Relaxed crystal structures

Ca6Sb2Te3 (C2/m), relaxed in r2SCAN+rVV10:
{"group": "C2/m", "cell": {"a": 7.819, "b": 13.455, "c": 7.863, "beta": 108.6}, "sites": [["Ca", "4i", 0.7167, 0, 0.2441], ["Ca", "8j", 0.2719, 0.1842, 0.2602], ["Sb", "4g", 0, 0.3295, 0], ["Te", "2d", 0, 0.5, 0.5], ["Te", "4h", 0, 0.1512, 0.5]]}

Ba9Sb2Te6 (P-31m), relaxed in r2SCAN+rVV10:
{"group": "P-31m", "cell": {"a": 8.619, "c": 12.282}, "sites": [["Ba", "6k", 0.3618, 0, 0.1709], ["Ba", "1b", 0, 0, 0.5], ["Ba", "2d", "1/3", "2/3", 0.5], ["Sb", "2c", "1/3", "2/3", 0], ["Te", "6k", 0.6757, 0, 0.3352]]}

Ba6Sb2Te3 (R-3c), relaxed in r2SCAN+rVV10:
{"group": "R-3c", "cell": {"a": 13.702, "c": 17.43}, "sites": [["Ba", "36f", 0.1982, 0.0306, 0.1147], ["Sb", "6a", 0, 0, 0.25], ["Sb", "6b", 0, 0, 0], ["Te", "18e", 0.3827, 0, 0.25]]}

Ba7Sb2Te4 (P1), relaxed in r2SCAN+rVV10:
{"group": "P1", "cell": {"a": 8.901, "b": 8.99, "c": 8.944, "alpha": 109.01, "beta": 109.34, "gamma": 109.1}, "sites": [["Ba", "1a", 0.5, 0, 0.36], ["Ba", "1a", 0.0462, 0.3181, 0.4859], ["Ba", "1a", 0.3657, 0.4702, 0.0495], ["Ba", "1a", 0.6793, 0.6492, 0.6862], ["Ba", "1a", -0.1077, 0.5017, 1.0369], ["Ba", "1a", 1.0274, -0.1515, 0.5251], ["Ba", "1a", 0.5293, 0.9855, -0.1148], ["Sb", "1a", 0.2919, 0.6474, 0.4182], ["Sb", "1a", 0.7578, 0.8453, 0.1465], ["Te", "1a", 0.42, 0.2524, 0.6843], ["Te", "1a", 0.1428, 0.714, 0.8761], ["Te", "1a", 0.6773, 0.3753, 0.2905], ["Te", "1a", 0.8899, 0.1184, 0.7607]]}

Ba11Sb4Te5 (Cc), relaxed in r2SCAN+rVV10:
{"group": "Cc", "cell": {"a": 25.613, "b": 14.655, "c": 8.98, "beta": 89.29}, "sites": [["Ba", "4a", 0, 0.0033, 0.14], ["Ba", "4a", 0.3329, 0.0229, 0.4805], ["Ba", "4a", 0.6611, -0.0002, 0.8015], ["Ba", "4a", 0.1857, 0.9242, 0.6025], ["Ba", "4a", 0.5236, 0.9251, 0.9451], ["Ba", "4a", 0.8558, 0.9054, 0.3055], ["Ba", "4a", 0.9375, 0.3223, 0.6025], ["Ba", "4a", 0.2781, 0.3154, 0.9154], ["Ba", "4a", 0.6056, 0.3214, 0.2701], ["Ba", "4a", 0.2015, 0.7492, 0.9322], ["Ba", "4a", 0.5365, 0.7514, 0.2763], ["Sb", "4a", 0.1007, 0.0637, 0.4063], ["Sb", "4a", 0.5792, 0.1238, 0.073], ["Sb", "4a", 0.6452, 0.8121, 0.0667], ["Sb", "4a", 0.3086, 0.8169, 0.7151], ["Te", "4a", 0.4351, 0.0593, 0.7484], ["Te", "4a", 0.7668, 0.0489, 0.0772], ["Te", "4a", 0.9148, 0.1162, 0.4182], ["Te", "4a", 0.2438, 0.1185, 0.738], ["Te", "4a", 0.9776, 0.8113, 0.406]]}

Sr11Sb4Te5 (Cc), relaxed in r2SCAN+rVV10:
{"group": "Cc", "cell": {"a": 24.4, "b": 13.943, "c": 8.551, "beta": 89.15}, "sites": [["Sr", "4a", 0, 0.0019, 0.14], ["Sr", "4a", 0.3328, 0.0215, 0.4786], ["Sr", "4a", 0.661, -0.0004, 0.8001], ["Sr", "4a", 0.1857, 0.9246, 0.6014], ["Sr", "4a", 0.5241, 0.9263, 0.9431], ["Sr", "4a", 0.8556, 0.9044, 0.3027], ["Sr", "4a", 0.9379, 0.3234, 0.6048], ["Sr", "4a", 0.2779, 0.3152, 0.9156], ["Sr", "4a", 0.6053, 0.3216, 0.2696], ["Sr", "4a", 0.2015, 0.7501, 0.9308], ["Sr", "4a", 0.5379, 0.7509, 0.276], ["Sb", "4a", 0.1007, 0.0622, 0.4056], ["Sb", "4a", 0.5793, 0.1243, 0.0728], ["Sb", "4a", 0.6459, 0.8126, 0.0645], ["Sb", "4a", 0.3087, 0.8178, 0.7137], ["Te", "4a", 0.4352, 0.062, 0.7479], ["Te", "4a", 0.7673, 0.0516, 0.0775], ["Te", "4a", 0.9149, 0.1164, 0.4145], ["Te", "4a", 0.2441, 0.1193, 0.7345], ["Te", "4a", 0.9769, 0.8097, 0.4098]]}

Sr11Sb4Te5 (Cc), relaxed in r2SCANh:
{"group": "Cc", "cell": {"a": 24.55, "b": 14.016, "c": 8.594, "beta": 89.1}, "sites": [["Sr", "4a", 0, 0.0022, 0.14], ["Sr", "4a", 0.3328, 0.0221, 0.4796], ["Sr", "4a", 0.6607, -0.0006, 0.7989], ["Sr", "4a", 0.1853, 0.925, 0.6014], ["Sr", "4a", 0.524, 0.9264, 0.9438], ["Sr", "4a", 0.8555, 0.904, 0.3042], ["Sr", "4a", 0.9376, 0.3231, 0.6051], ["Sr", "4a", 0.2775, 0.3148, 0.9166], ["Sr", "4a", 0.605, 0.3211, 0.2695], ["Sr", "4a", 0.2015, 0.7502, 0.9301], ["Sr", "4a", 0.5387, 0.751, 0.2771], ["Sb", "4a", 0.1005, 0.062, 0.4057], ["Sb", "4a", 0.5791, 0.1241, 0.0729], ["Sb", "4a", 0.6458, 0.8125, 0.0644], ["Sb", "4a", 0.3086, 0.8182, 0.7136], ["Te", "4a", 0.4352, 0.0609, 0.7493], ["Te", "4a", 0.7669, 0.052, 0.0777], ["Te", "4a", 0.9147, 0.1155, 0.4172], ["Te", "4a", 0.2436, 0.1195, 0.7341], ["Te", "4a", 0.977, 0.8098, 0.4094]]}

Mg6Sb2Te3 (I-4m2), relaxed in r2SCAN+rVV10:
{"group": "I-4m2", "cell": {"a": 4.608, "c": 32.545}, "sites": [["Mg", "2c", 0, 0.5, 0.25], ["Mg", "2d", 0, 0.5, 0.75], ["Mg", "4f", 0, 0.5, 0.0487], ["Mg", "4f", 0, 0.5, 0.8541], ["Sb", "4e", 0, 0, 0.1983], ["Te", "2a", 0, 0, 0], ["Te", "4e", 0, 0, 0.4026]]}

Ba11Sb4Te5 (Cc), relaxed in r2SCAN+rVV10:
{"group": "Cc", "cell": {"a": 25.354, "b": 14.751, "c": 8.989, "beta": 90.16}, "sites": [["Ba", "4a", 0, -0.0002, 0.14], ["Ba", "4a", 0.3402, -0.0171, 0.4774], ["Ba", "4a", 0.6685, 0.0023, 0.802], ["Ba", "4a", 0.1887, 0.9312, 0.6136], ["Ba", "4a", 0.5188, 0.9175, 0.9123], ["Ba", "4a", 0.855, 0.9256, 0.2713], ["Ba", "4a", 0.8631, 0.7516, 0.6096], ["Ba", "4a", 0.2687, 0.3205, 0.947], ["Ba", "4a", 0.6078, 0.3252, 0.2818], ["Ba", "4a", 0.2006, 0.7532, 0.9437], ["Ba", "4a", 0.5293, 0.7533, 0.3003], ["Sb", "4a", 0.1006, 0.0638, 0.4121], ["Sb", "4a", 0.7711, 0.0644, 0.0724], ["Sb", "4a", 0.6399, 0.813, 0.0769], ["Sb", "4a", 0.2518, 0.1234, 0.744], ["Te", "4a", 0.4391, 0.0679, 0.7202], ["Te", "4a", 0.5856, 0.1193, 0.0714], ["Te", "4a", 0.9138, 0.1214, 0.4059], ["Te", "4a", 0.3131, 0.8148, 0.7493], ["Te", "4a", 0.9766, 0.816, 0.4126]]}
